Relaxed surfaces of FeMnO3 (R3)

Miller indices refer to the conventional cell with roughly a = 5.0 Å, c = 27.4 Å. A slab's termination, or an adsorbate's site, needn't be the most stable one. Unless it was free, the lattice is the bulk crystal's, which may come from another functional.

A (0001) slab (8 Fe, 8 Mn and 24 O atoms, net moment 12 μB), relaxed in r2SCAN with the first 20 atoms held:
40
Lattice="5.0088 0 0 -2.5044 4.3377 0 0 0 32.0116" pbc="T T F"
Fe 2.504 1.446 11.829
O -0.756 1.337 12.631
O 1.724 3.014 12.631
O -0.968 4.324 12.631
Fe 0 2.892 13.47
Mn 0 0 14
O 0.747 1.553 14.948
O -1.533 2.914 14.948
O 0.785 4.208 14.948
Fe 2.504 1.446 15.715
Mn 0 2.892 16.297
O 1.72 0.126 17.291
O 4.04 1.426 17.291
O 1.753 2.786 17.291
Mn 0 0 18.173
Mn 2.504 1.446 18.535
O 3.472 0.047 19.459
O 0.809 1.308 19.459
O 3.232 2.983 19.459
Fe 0 2.892 20.295
Mn 0 0 7.771
O -0.934 1.644 8.102
O 1.547 2.707 8.102
O -0.614 4.324 8.102
Mn 2.504 1.446 9.078
Mn 0 2.892 9.242
O 3.26 0.082 10.253
O 0.946 1.474 10.253
O 3.308 2.782 10.253
Fe 0 0 11.179
Fe 0 0 21.02
O -0.79 1.604 21.806
O 1.51 2.851 21.806
O -0.72 4.22 21.806
Fe 2.504 1.446 22.859
Mn 0 2.892 23.03
O 0.879 1.591 23.995
O -1.566 2.781 23.995
O 0.687 4.304 23.995
Fe 0 0 24.293

A (10-14) slab (12 Fe, 12 Mn and 36 O atoms, net moment 18 μB), relaxed in r2SCAN with the first 20 atoms held:
60
Lattice="5.0088 0 0 0 10.8302 0 0 0 23.9573" pbc="T T F"
O 4.258 7.676 10.807
O 4.253 2.194 10.853
O 3.29 4.935 10.856
O 3.313 10.299 10.899
Fe 2.504 1.457 11.19
Mn 2.504 6.779 11.249
Mn 0 4.065 11.253
Mn 0 9.443 11.276
O 0.968 0.142 11.965
O 1.536 2.915 11.995
O 0.972 5.627 11.95
O 1.536 8.402 11.957
Mn 2.504 9.909 12.692
Fe 0 1.645 12.781
Fe 2.504 4.389 12.758
Fe 0 7.059 12.782
O 3.232 0.89 13.15
O 4.229 3.615 13.102
O 3.252 6.353 13.101
O 4.224 9.097 13.057
O 1.684 0.08 7.202
O 0.869 2.735 7.303
O 1.613 5.413 7.301
O 0.838 8.06 7.376
Mn 2.44 1.751 7.584
Mn 0.043 4.463 7.593
Mn 2.432 7.123 7.609
Fe 0.18 9.935 7.682
O 3.97 6 8.142
O 4.002 0.632 8.21
O 3.489 3.315 8.156
O 3.469 8.672 8.193
Mn 0.008 7.567 9.025
Fe 0.003 2.079 9.057
Fe 2.486 4.774 9.06
Fe 2.563 10.183 9.071
O 1.711 1.338 9.505
O 0.756 9.53 9.538
O 0.719 4.056 9.565
O 1.723 6.763 9.562
O 0.849 1.797 14.444
O 1.669 9.899 14.447
O 1.739 4.476 14.496
O 0.784 7.213 14.502
Fe 4.962 3.78 14.927
Mn 2.505 0.997 14.96
Mn 2.584 6.428 14.955
Mn 4.973 9.115 14.967
O 3.519 8.044 15.72
O 4.024 10.753 15.721
O 3.536 2.538 15.775
O 4.085 5.289 15.762
Fe 2.352 4.075 16.335
Fe 2.353 9.497 16.283
Mn 0.075 1.449 16.351
Fe 0.205 6.782 16.353
O 1.682 0.526 16.61
O 0.814 8.583 16.739
O 0.825 3.093 16.767
O 1.729 5.835 16.768

A (11-20) slab (20 Fe, 20 Mn and 60 O atoms, net moment 30 μB), relaxed in r2SCAN with the first 32 atoms held:
100
Lattice="8.6754 0 0 2.8918 9.1566 0 0 0 26.2378" pbc="T T F"
O 8.767 1.11 11.341
O 2.753 1.11 11.422
O 5.891 5.756 11.36
O 8.546 5.756 11.398
O 5.83 1.11 11.58
O 2.914 5.756 11.585
O 4.324 3.439 12.149
O 10.102 8.099 12.149
O 7.352 3.439 12.337
O 4.463 8.099 12.332
O 1.337 3.439 12.361
O 7.123 8.099 12.366
Mn 2.892 0.186 13.117
Fe 8.675 1.946 13.117
Fe 5.784 2.636 13.117
Fe 2.892 4.278 13.117
Mn 8.675 4.808 13.117
Fe 5.784 6.523 13.117
Mn 2.892 7.105 13.117
Mn 8.675 8.98 13.117
O 4.429 1.11 13.845
O 7.091 1.11 13.926
O 4.208 5.756 13.903
O 10.229 5.756 13.864
O 1.493 1.11 14.085
O 7.252 5.756 14.089
O 8.662 3.439 14.653
O 5.764 8.099 14.653
O 3.014 3.439 14.842
O 8.801 8.099 14.837
O 5.675 3.439 14.866
O 2.786 8.099 14.871
O 4.294 3.416 7.207
O 10.097 8.097 7.251
O 7.4 3.405 7.441
O 1.248 3.475 7.443
O 4.483 8.047 7.441
O 7.08 8.141 7.403
Mn 8.627 4.734 8.041
Mn 2.8 7.213 8.048
Mn 2.898 0.183 8.053
Fe 5.712 2.757 8.085
Fe 2.914 4.161 8.065
Mn 8.713 8.937 8.099
Fe 5.762 6.752 8.202
Fe 8.677 2.112 8.267
O 4.1 5.784 8.618
O 4.466 1.127 8.743
O 10.196 5.759 8.663
O 7.076 1.096 8.863
O 1.495 1.082 9.037
O 7.245 5.715 8.966
O 3.004 3.43 9.846
O 8.658 3.395 9.778
O 5.805 7.955 9.8
O 5.639 3.478 9.86
O 8.808 8.022 9.927
O 2.731 8.077 9.916
Fe 10.126 6.508 10.52
Mn 7.224 0.172 10.616
Fe 4.339 1.949 10.584
Fe 7.206 4.27 10.621
Mn 4.303 4.859 10.553
Mn 7.264 7.054 10.644
Mn 4.349 8.948 10.604
Fe 1.486 2.594 10.672
Mn 7.222 0.174 15.623
Fe 4.27 1.914 15.584
Mn 4.359 4.725 15.591
Fe 10.106 6.514 15.613
Fe 1.425 2.631 15.682
Fe 7.257 4.262 15.682
Mn 7.203 7.111 15.652
Mn 4.333 8.952 15.655
O 8.754 1.08 16.345
O 5.854 5.675 16.347
O 8.543 5.74 16.347
O 2.704 1.11 16.362
O 5.809 1.142 16.447
O 2.934 5.638 16.46
O 10.108 8.027 17.207
O 4.317 3.391 17.305
O 1.291 3.443 17.505
O 7.384 3.44 17.474
O 4.451 8.031 17.492
O 7.078 8.007 17.524
Fe 5.773 2.386 18.008
Fe 2.91 4.43 18.063
Fe 5.848 6.374 18.147
Mn 2.877 7.059 18.14
Mn 2.86 0.198 18.195
Fe 8.739 1.77 18.164
Mn 8.643 4.822 18.17
Mn 8.668 8.946 18.188
O 4.489 0.996 18.828
O 7.04 1.087 18.809
O 10.255 5.718 18.759
O 4.142 5.83 18.834
O 1.528 1.098 18.986
O 7.301 5.654 18.984

A (2-1-13) slab (20 Fe, 20 Mn and 60 O atoms, net moment 30 μB), relaxed in r2SCAN with the first 32 atoms held:
100
Lattice="8.6754 0 0 -1.4459 9.4929 0 0 0 26.4324" pbc="T T F"
Mn 0 4.638 11.358
Fe 2.892 4.127 11.498
O 1.553 5.749 11.829
Fe 5.784 2.543 11.931
O 4.208 5.759 11.866
O 7.252 5.808 12.045
O 5.764 8.217 11.971
Fe 0 1.877 12.113
O 0.126 8.266 12.148
O 2.786 8.275 12.181
Mn 2.892 0.179 12.577
Mn 4.338 9.323 12.673
O 4.429 1.263 13.036
O 7.091 1.285 13.114
O -0.014 3.723 13.201
Mn 7.23 7.514 13.168
O 1.493 1.326 13.267
Fe 1.446 6.953 13.321
O 3.014 3.772 13.382
O 5.675 3.779 13.406
Mn 4.338 5.299 13.774
Fe 7.23 4.788 13.913
O 5.891 6.41 14.244
Fe 1.446 3.204 14.347
O -0.13 6.42 14.281
O 1.426 8.878 14.387
Fe 4.338 2.538 14.529
O 2.914 6.469 14.461
O 4.463 8.926 14.564
O 7.123 8.935 14.597
Mn 7.23 0.84 14.993
Mn 1.446 0.491 15.089
O 5.79 6.996 7.267
O 0.128 6.895 7.433
O 2.733 6.944 7.373
Mn 1.433 8.277 7.695
Fe 8.545 0.597 7.787
Mn 4.33 7.976 7.841
O 2.934 9.342 8.046
O 0.052 2.373 8.345
Mn 7.149 6.3 8.262
O 5.525 9.394 8.429
O 0.107 9.481 8.402
Fe 1.452 5.859 8.527
O 3.181 2.526 8.605
O 5.699 2.618 8.583
Mn 4.362 3.925 8.963
Fe 7.344 3.39 9.089
O -0.206 5.027 9.163
Fe 4.547 1.198 9.341
O 5.9 5.1 9.258
Fe 1.631 1.939 9.482
O 2.931 5.084 9.552
O 1.475 7.441 9.742
O 7.136 7.654 9.843
O 4.489 7.535 9.874
Mn 5.764 8.967 10.231
Mn 0.031 8.694 10.27
O 0 0.609 10.65
O 2.742 0.61 10.645
O 5.823 0.645 10.809
Mn 2.926 6.819 10.808
O 4.369 3.119 10.892
Fe 5.79 6.245 10.854
O 1.339 3.121 10.974
O 7.36 3.119 10.973
O 0.022 1.943 15.438
O 2.701 1.946 15.439
O 5.806 1.907 15.519
Mn 2.867 8.214 15.598
O 4.358 4.347 15.709
Fe 5.787 7.609 15.714
O 1.319 4.472 15.853
O 7.373 4.472 15.873
Mn 0.011 5.876 16.185
Fe 2.953 5.499 16.315
O 4.212 7.13 16.623
O 1.502 7.012 16.651
O 7.201 0.05 16.811
O 7.302 7.048 16.77
O 1.485 0.162 16.994
Fe -0.16 3.127 16.956
Fe 5.624 3.935 17.135
O 4.123 0.065 17.196
Mn 2.821 1.524 17.436
Mn 5.722 1.199 17.475
O 6.94 2.565 17.847
O 4.398 2.468 17.89
Mn 7.22 8.882 17.957
O 1.449 2.632 18.086
O 3.153 5.248 18.213
Fe 1.597 8.124 18.229
O -0.014 5.083 18.276
O 5.762 5.301 18.407
Mn 4.392 6.684 18.646
Fe 1.644 4.375 18.713
Fe 7.315 6.365 18.652
O 5.963 7.803 18.968
O -0.144 7.955 18.977
O 3.024 7.671 19.249
